Relaxed surfaces of CaLu2O4 (Pnma)

Miller indices refer to the conventional cell with roughly a = 9.7 Å, b = 3.3 Å, c = 11.6 Å. A slab's termination, or an adsorbate's site, needn't be the most stable one. Unless it was free, the lattice is the bulk crystal's, which may come from another functional.

A (001) slab (8 Ca, 16 Lu and 32 O atoms), relaxed in r2SCAN with the first 24 atoms held:
56
Lattice="6.5709 0 0 0 9.6922 0 0 0 25.9625" pbc="T T F"
O 0.821 0.757 9.767
O 4.107 0.757 9.767
Lu 0.821 5.591 10.119
Lu 4.107 5.591 10.119
Lu 2.464 8.931 10.14
Lu 5.75 8.931 10.14
Ca 2.464 2.468 10.562
Ca 5.75 2.468 10.562
O 0.821 7.624 10.939
O 4.107 7.624 10.939
O 2.464 4.933 11.316
O 5.75 4.933 11.316
O 2.464 0.087 12.142
O 5.75 0.087 12.142
O 0.821 2.778 12.52
O 4.107 2.778 12.52
Ca 2.464 7.314 12.896
Ca 5.75 7.314 12.896
Lu 0.821 0.745 13.34
Lu 4.107 0.745 13.34
Lu 2.464 4.085 13.318
Lu 5.75 4.085 13.318
O 0.821 5.603 13.692
O 4.107 5.603 13.692
O 0.825 5.19 6.549
O 4.111 5.19 6.549
O 2.464 2.106 6.994
O 5.75 2.106 6.994
Ca 0.817 7.221 7.349
Ca 4.102 7.221 7.349
Lu 2.467 4.217 7.444
Lu 5.752 4.217 7.444
Lu 0.821 0.974 7.642
Lu 4.106 0.974 7.642
O 2.466 9.001 7.742
O 5.751 9.001 7.743
O 2.464 6.277 8.721
O 5.749 6.277 8.721
O 0.822 3.608 9.093
O 4.108 3.608 9.093
O 0.822 8.455 14.366
O 4.108 8.455 14.366
O 2.464 1.43 14.738
O 5.749 1.43 14.738
O 2.466 4.153 15.716
O 5.751 4.153 15.716
Lu 0.821 5.818 15.817
Lu 4.106 5.818 15.817
Lu 2.467 9.061 16.014
Lu 5.752 9.061 16.014
Ca 0.817 2.373 16.11
Ca 4.102 2.373 16.11
O 2.464 6.95 16.464
O 5.749 6.95 16.464
O 0.825 0.342 16.91
O 4.111 0.342 16.91

A (001) slab with H2O added as an adsorbate (8 Ca, 2 H, 16 Lu and 33 O atoms), relaxed in r2SCAN with the first 16 atoms held:
59
Lattice="6.5709 0 0 0 9.6922 0 0 0 25.9625" pbc="T T F"
O 0.825 5.19 6.551
O 4.111 5.19 6.551
O 2.464 2.106 6.996
O 5.75 2.106 6.996
Lu 2.467 4.217 7.446
Lu 5.752 4.217 7.446
Ca 0.817 7.221 7.35
Ca 4.102 7.221 7.35
Lu 0.821 0.974 7.643
Lu 4.106 0.974 7.643
O 2.466 9.001 7.744
O 5.751 9.001 7.744
O 2.464 6.277 8.722
O 5.749 6.277 8.722
O 0.822 3.608 9.095
O 4.108 3.608 9.095
O 0.818 0.752 9.734
O 4.107 0.752 9.733
Lu 2.463 8.875 10.082
Lu 5.748 8.872 10.087
Lu 0.822 5.567 10.168
Lu 4.106 5.567 10.171
Ca 2.47 2.492 10.499
Ca 5.755 2.494 10.493
O 0.823 7.645 10.944
O 4.104 7.646 10.939
O 2.462 4.987 11.407
O 5.75 4.977 11.404
O 2.464 0.122 12.002
O 5.747 0.109 12.012
O 0.82 2.817 12.449
O 4.105 2.817 12.455
Ca 2.465 7.33 12.918
Ca 5.761 7.33 12.942
Lu 0.822 0.729 13.21
Lu 4.105 0.728 13.209
Lu 2.457 4.028 13.341
Lu 5.753 4.027 13.335
O 4.106 5.577 13.732
O 0.816 5.549 13.768
O 0.832 8.492 14.279
O 4.099 8.485 14.281
O 2.459 1.426 14.644
O 5.753 1.434 14.642
O 2.489 4.093 15.723
O 5.73 4.098 15.765
Lu 4.102 5.742 15.821
Lu 0.8 5.707 15.911
Lu 2.469 9.05 15.929
Lu 5.751 9.056 15.926
Ca 0.821 2.33 16.074
Ca 4.101 2.335 16.052
O 5.737 6.951 16.382
O 2.474 6.945 16.468
O 4.111 0.306 16.849
O 0.827 0.298 16.857
H 1.842 6.209 18.083
O 1.215 5.496 18.342
H 0.535 5.935 18.864

A (001) slab with H2O added as an adsorbate (8 Ca, 2 H, 16 Lu and 33 O atoms), relaxed in r2SCAN with the first 16 atoms held:
59
Lattice="6.5709 0 0 0 9.6922 0 0 0 25.9625" pbc="T T F"
O 0.825 5.19 6.551
O 4.111 5.19 6.551
O 2.464 2.106 6.996
O 5.75 2.106 6.996
Lu 2.467 4.217 7.446
Lu 5.752 4.217 7.446
Ca 0.817 7.221 7.35
Ca 4.102 7.221 7.35
Lu 0.821 0.974 7.643
Lu 4.106 0.974 7.643
O 2.466 9.001 7.744
O 5.751 9.001 7.744
O 2.464 6.277 8.722
O 5.749 6.277 8.722
O 0.822 3.608 9.095
O 4.108 3.608 9.095
O 0.823 0.758 9.743
O 4.103 0.758 9.741
Lu 2.464 8.887 10.1
Lu 5.748 8.893 10.106
Lu 0.816 5.57 10.161
Lu 4.111 5.57 10.158
Ca 2.47 2.497 10.496
Ca 5.757 2.513 10.504
O 0.818 7.647 10.943
O 4.109 7.645 10.941
O 5.747 4.933 11.382
O 2.464 4.995 11.379
O 2.471 0.093 12.047
O 5.742 0.098 12.05
O 0.823 2.8 12.486
O 4.103 2.803 12.484
Ca 2.468 7.327 12.898
Ca 5.754 7.306 12.912
Lu 0.821 0.727 13.265
Lu 4.108 0.748 13.264
Lu 2.461 4.053 13.311
Lu 5.748 4.021 13.352
O 0.788 5.604 13.688
O 4.133 5.591 13.718
O 0.832 8.469 14.329
O 4.098 8.467 14.303
O 5.773 1.317 14.736
O 2.444 1.3 14.75
O 2.439 4.126 15.522
O 5.762 4.067 15.725
Lu 0.819 5.718 15.799
Lu 4.098 5.652 15.835
Lu 2.521 8.953 15.886
Lu 5.697 8.962 15.864
Ca 0.898 2.397 16.202
Ca 4.014 2.271 16.284
O 2.47 6.885 16.388
O 5.731 6.893 16.354
O 4.12 0.12 16.909
O 0.799 0.141 17.056
O 2.407 2.656 17.851
H 0.852 0.084 18.013
H 2.5 2.084 18.616

A (001) slab with NH3 added as an adsorbate (8 Ca, 3 H, 16 Lu, 1 N and 32 O atoms), relaxed in r2SCAN with the first 16 atoms held:
60
Lattice="6.5709 0 0 0 9.6922 0 0 0 25.9625" pbc="T T F"
O 0.825 5.19 6.551
O 4.111 5.19 6.551
O 2.464 2.106 6.996
O 5.75 2.106 6.996
Lu 2.467 4.217 7.446
Lu 5.752 4.217 7.446
Ca 0.817 7.221 7.35
Ca 4.102 7.221 7.35
Lu 0.821 0.974 7.643
Lu 4.106 0.974 7.643
O 2.466 9.001 7.744
O 5.751 9.001 7.744
O 2.464 6.277 8.722
O 5.749 6.277 8.722
O 0.822 3.608 9.095
O 4.108 3.608 9.095
O 0.82 0.752 9.731
O 4.105 0.752 9.73
Lu 2.463 8.872 10.083
Lu 5.748 8.872 10.083
Lu 0.822 5.568 10.169
Lu 4.107 5.568 10.174
Ca 2.47 2.487 10.496
Ca 5.755 2.487 10.496
O 0.821 7.648 10.947
O 4.106 7.649 10.94
O 2.461 5.003 11.418
O 5.752 5.002 11.418
O 2.466 0.131 11.993
O 5.746 0.133 11.993
O 0.821 2.826 12.443
O 4.106 2.824 12.448
Ca 2.465 7.327 12.938
Ca 5.764 7.325 12.939
Lu 0.821 0.733 13.195
Lu 4.106 0.733 13.2
Lu 2.455 4.033 13.341
Lu 5.755 4.032 13.34
O 4.105 5.575 13.738
O 0.818 5.536 13.798
O 0.824 8.51 14.269
O 4.11 8.495 14.274
O 2.459 1.436 14.632
O 5.753 1.437 14.631
O 2.495 4.089 15.775
O 5.72 4.09 15.779
Lu 4.104 5.753 15.824
Lu 2.466 9.061 15.922
Lu 5.752 9.059 15.923
Ca 0.816 2.335 16.045
Ca 4.102 2.339 16.04
Lu 0.816 5.706 15.965
O 2.471 6.962 16.406
O 5.738 6.96 16.404
O 0.825 0.313 16.862
O 4.111 0.312 16.855
N 0.874 5.422 18.493
H 1.508 6.207 18.62
H 6.548 5.724 18.855
H 1.205 4.67 19.085

A (001) slab with NH3 added as an adsorbate (8 Ca, 3 H, 16 Lu, 1 N and 32 O atoms), relaxed in r2SCAN with the first 16 atoms held:
60
Lattice="6.5709 0 0 0 9.6922 0 0 0 25.9625" pbc="T T F"
O 0.825 5.19 6.551
O 4.111 5.19 6.551
O 2.464 2.106 6.996
O 5.75 2.106 6.996
Lu 2.467 4.217 7.446
Lu 5.752 4.217 7.446
Ca 0.817 7.221 7.35
Ca 4.102 7.221 7.35
Lu 0.821 0.974 7.643
Lu 4.106 0.974 7.643
O 2.466 9.001 7.744
O 5.751 9.001 7.744
O 2.464 6.277 8.722
O 5.749 6.277 8.722
O 0.822 3.608 9.095
O 4.108 3.608 9.095
O 0.82 0.756 9.733
O 4.105 0.756 9.735
Lu 2.463 8.882 10.089
Lu 5.75 8.882 10.089
Lu 0.821 5.571 10.167
Lu 4.107 5.571 10.169
Ca 2.468 2.498 10.495
Ca 5.758 2.498 10.496
O 0.821 7.65 10.943
O 4.106 7.653 10.942
O 2.463 4.981 11.402
O 5.749 4.981 11.401
O 2.459 0.127 12.011
O 5.755 0.128 12.011
O 0.821 2.826 12.457
O 4.106 2.824 12.465
Ca 2.469 7.344 12.931
Ca 5.761 7.344 12.931
Lu 0.822 0.744 13.233
Lu 4.107 0.731 13.21
Lu 2.462 4.034 13.336
Lu 5.749 4.034 13.336
O 0.819 5.583 13.745
O 4.104 5.583 13.732
O 0.824 8.496 14.286
O 4.11 8.494 14.282
O 2.465 1.428 14.656
O 5.749 1.428 14.657
O 2.474 4.114 15.734
O 5.739 4.114 15.733
Lu 0.821 5.752 15.843
Lu 4.106 5.754 15.828
Lu 2.474 9.053 15.934
Lu 5.749 9.053 15.935
Ca 4.101 2.34 16.036
Ca 0.815 2.372 16.128
O 2.466 6.95 16.395
O 5.748 6.95 16.395
O 0.829 0.264 16.884
O 4.113 0.321 16.872
H 0.87 1.408 18.5
N 0.797 2.415 18.7
H 6.525 2.549 19.247
H 1.568 2.681 19.3

A (001) slab with NH3 added as an adsorbate (8 Ca, 3 H, 16 Lu, 1 N and 32 O atoms), relaxed in r2SCAN with the first 16 atoms held:
60
Lattice="6.5709 0 0 0 9.6922 0 0 0 25.9625" pbc="T T F"
O 0.825 5.19 6.551
O 4.111 5.19 6.551
O 2.464 2.106 6.996
O 5.75 2.106 6.996
Lu 2.467 4.217 7.446
Lu 5.752 4.217 7.446
Ca 0.817 7.221 7.35
Ca 4.102 7.221 7.35
Lu 0.821 0.974 7.643
Lu 4.106 0.974 7.643
O 2.466 9.001 7.744
O 5.751 9.001 7.744
O 2.464 6.277 8.722
O 5.749 6.277 8.722
O 0.822 3.608 9.095
O 4.108 3.608 9.095
O 0.822 0.759 9.742
O 4.102 0.758 9.744
Lu 2.462 8.889 10.101
Lu 5.749 8.893 10.107
Lu 0.818 5.57 10.156
Lu 4.111 5.57 10.161
Ca 2.47 2.5 10.497
Ca 5.755 2.514 10.503
O 0.818 7.644 10.94
O 4.108 7.647 10.944
O 5.752 4.93 11.376
O 2.462 4.984 11.376
O 2.454 0.087 12.054
O 5.754 0.091 12.055
O 0.824 2.801 12.487
O 4.104 2.797 12.489
Ca 2.472 7.329 12.894
Ca 5.76 7.314 12.911
Lu 0.818 0.747 13.272
Lu 4.106 0.724 13.269
Lu 5.75 4.023 13.346
Lu 2.465 4.05 13.312
O 0.796 5.593 13.711
O 4.135 5.609 13.676
O 0.831 8.461 14.312
O 4.099 8.464 14.338
O 5.724 1.31 14.741
O 2.479 1.303 14.752
O 2.494 4.136 15.533
O 5.736 4.076 15.707
Lu 0.826 5.659 15.826
Lu 4.111 5.733 15.783
Lu 2.409 8.95 15.888
Lu 5.802 8.967 15.879
Ca 4.028 2.403 16.189
Ca 0.897 2.272 16.3
O 2.457 6.882 16.401
O 5.768 6.896 16.364
O 0.817 0.123 16.91
O 4.122 0.159 17.054
H 4.038 0.18 18.011
N 2.523 2.704 18.012
H 2.556 3.634 18.426
H 2.445 2.081 18.814

A (001) slab with NH3 added as an adsorbate (8 Ca, 3 H, 16 Lu, 1 N and 32 O atoms), relaxed in r2SCAN with the first 16 atoms held:
60
Lattice="6.5709 0 0 0 9.6922 0 0 0 25.9625" pbc="T T F"
O 0.825 5.19 6.551
O 4.111 5.19 6.551
O 2.464 2.106 6.996
O 5.75 2.106 6.996
Lu 2.467 4.217 7.446
Lu 5.752 4.217 7.446
Ca 0.817 7.221 7.35
Ca 4.102 7.221 7.35
Lu 0.821 0.974 7.643
Lu 4.106 0.974 7.643
O 2.466 9.001 7.744
O 5.751 9.001 7.744
O 2.464 6.277 8.722
O 5.749 6.277 8.722
O 0.822 3.608 9.095
O 4.108 3.608 9.095
O 0.821 0.754 9.734
O 4.105 0.754 9.734
Lu 2.464 8.88 10.087
Lu 5.749 8.88 10.091
Lu 0.82 5.568 10.168
Lu 4.109 5.568 10.168
Ca 2.47 2.492 10.498
Ca 5.756 2.5 10.495
O 0.821 7.648 10.943
O 4.108 7.648 10.943
O 2.464 4.996 11.404
O 5.749 4.955 11.396
O 2.465 0.12 12.014
O 5.75 0.12 12.016
O 0.826 2.817 12.46
O 4.102 2.818 12.461
Ca 2.473 7.338 12.912
Ca 5.758 7.334 12.936
Lu 0.822 0.733 13.225
Lu 4.109 0.733 13.226
Lu 2.463 4.037 13.333
Lu 5.749 4.016 13.339
O 0.803 5.575 13.732
O 4.123 5.576 13.733
O 0.83 8.486 14.283
O 4.106 8.488 14.283
O 2.465 1.405 14.667
O 5.751 1.425 14.665
O 2.465 4.12 15.668
O 5.752 4.093 15.785
Lu 0.82 5.739 15.828
Lu 4.11 5.737 15.83
Lu 2.468 9.018 15.915
Lu 5.755 9.045 15.934
Ca 0.862 2.335 16.107
Ca 4.06 2.337 16.106
O 2.465 6.926 16.399
O 5.75 6.942 16.375
O 0.831 0.263 16.887
O 4.111 0.258 16.889
H 3.254 1.352 18.342
H 1.681 1.399 18.404
N 2.486 2.034 18.375
H 2.538 2.537 19.254

A (001) slab with NH3 added as an adsorbate (8 Ca, 3 H, 16 Lu, 1 N and 32 O atoms), relaxed in r2SCAN with the first 16 atoms held:
60
Lattice="6.5709 0 0 0 9.6922 0 0 0 25.9625" pbc="T T F"
O 0.825 5.19 6.551
O 4.111 5.19 6.551
O 2.464 2.106 6.996
O 5.75 2.106 6.996
Lu 2.467 4.217 7.446
Lu 5.752 4.217 7.446
Ca 0.817 7.221 7.35
Ca 4.102 7.221 7.35
Lu 0.821 0.974 7.643
Lu 4.106 0.974 7.643
O 2.466 9.001 7.744
O 5.751 9.001 7.744
O 2.464 6.277 8.722
O 5.749 6.277 8.722
O 0.822 3.608 9.095
O 4.108 3.608 9.095
O 0.82 0.754 9.733
O 4.105 0.754 9.735
Lu 2.463 8.877 10.088
Lu 5.749 8.877 10.087
Lu 0.821 5.568 10.167
Lu 4.107 5.568 10.169
Ca 2.469 2.494 10.495
Ca 5.756 2.494 10.496
O 0.821 7.646 10.942
O 4.106 7.648 10.941
O 2.462 4.976 11.402
O 5.75 4.978 11.403
O 2.46 0.117 12.011
O 5.753 0.118 12.011
O 0.82 2.821 12.458
O 4.106 2.817 12.464
Ca 2.468 7.338 12.931
Ca 5.758 7.338 12.93
Lu 0.821 0.736 13.228
Lu 4.107 0.725 13.211
Lu 2.461 4.029 13.335
Lu 5.749 4.029 13.335
O 0.82 5.571 13.75
O 4.104 5.576 13.731
O 0.824 8.493 14.284
O 4.109 8.488 14.281
O 2.464 1.417 14.655
O 5.748 1.417 14.656
O 2.475 4.099 15.734
O 5.739 4.101 15.73
Lu 4.106 5.74 15.828
Lu 0.82 5.731 15.851
Lu 2.472 9.041 15.931
Lu 5.747 9.041 15.93
Ca 4.102 2.329 16.039
Ca 0.815 2.353 16.117
O 2.464 6.937 16.386
O 5.748 6.937 16.386
O 0.826 0.247 16.885
O 4.111 0.307 16.872
H 0.801 1.368 18.458
N 0.787 2.374 18.687
H 6.54 2.549 19.257
H 1.588 2.568 19.277

A (001) slab (8 Ca, 16 Lu and 32 O atoms), relaxed in r2SCAN with the first 16 atoms held:
56
Lattice="6.5709 0 0 0 9.6922 0 0 0 25.9625" pbc="T T F"
O 0.825 5.19 6.551
O 4.111 5.19 6.551
O 2.464 2.106 6.996
O 5.75 2.106 6.996
Lu 2.467 4.217 7.446
Lu 5.752 4.217 7.446
Ca 0.817 7.221 7.35
Ca 4.102 7.221 7.35
Lu 0.821 0.974 7.643
Lu 4.106 0.974 7.643
O 2.466 9.001 7.744
O 5.751 9.001 7.744
O 2.464 6.277 8.722
O 5.749 6.277 8.722
O 0.822 3.608 9.095
O 4.108 3.608 9.095
O 0.82 0.75 9.731
O 4.105 0.75 9.731
Lu 2.463 8.872 10.083
Lu 5.749 8.873 10.083
Lu 0.821 5.567 10.172
Lu 4.106 5.567 10.172
Ca 2.467 2.487 10.493
Ca 5.752 2.488 10.493
O 0.821 7.646 10.943
O 4.106 7.646 10.943
O 2.463 4.998 11.42
O 5.749 4.99 11.415
O 2.464 0.126 11.997
O 5.749 0.124 11.998
O 0.822 2.825 12.432
O 4.105 2.824 12.432
Ca 2.477 7.333 12.934
Ca 5.762 7.332 12.932
Lu 0.821 0.737 13.2
Lu 4.107 0.737 13.201
Lu 2.462 4.017 13.337
Lu 5.748 4.018 13.338
O 0.818 5.548 13.764
O 4.105 5.548 13.764
O 0.824 8.5 14.263
O 4.108 8.5 14.263
O 2.463 1.462 14.62
O 5.749 1.464 14.62
O 2.463 4.097 15.791
O 5.749 4.096 15.792
Lu 0.819 5.734 15.861
Lu 4.105 5.734 15.861
Lu 2.466 9.052 15.92
Lu 5.751 9.052 15.919
Ca 0.817 2.337 16.059
Ca 4.103 2.337 16.059
O 2.463 6.95 16.372
O 5.748 6.95 16.37
O 0.824 0.309 16.831
O 4.111 0.309 16.831
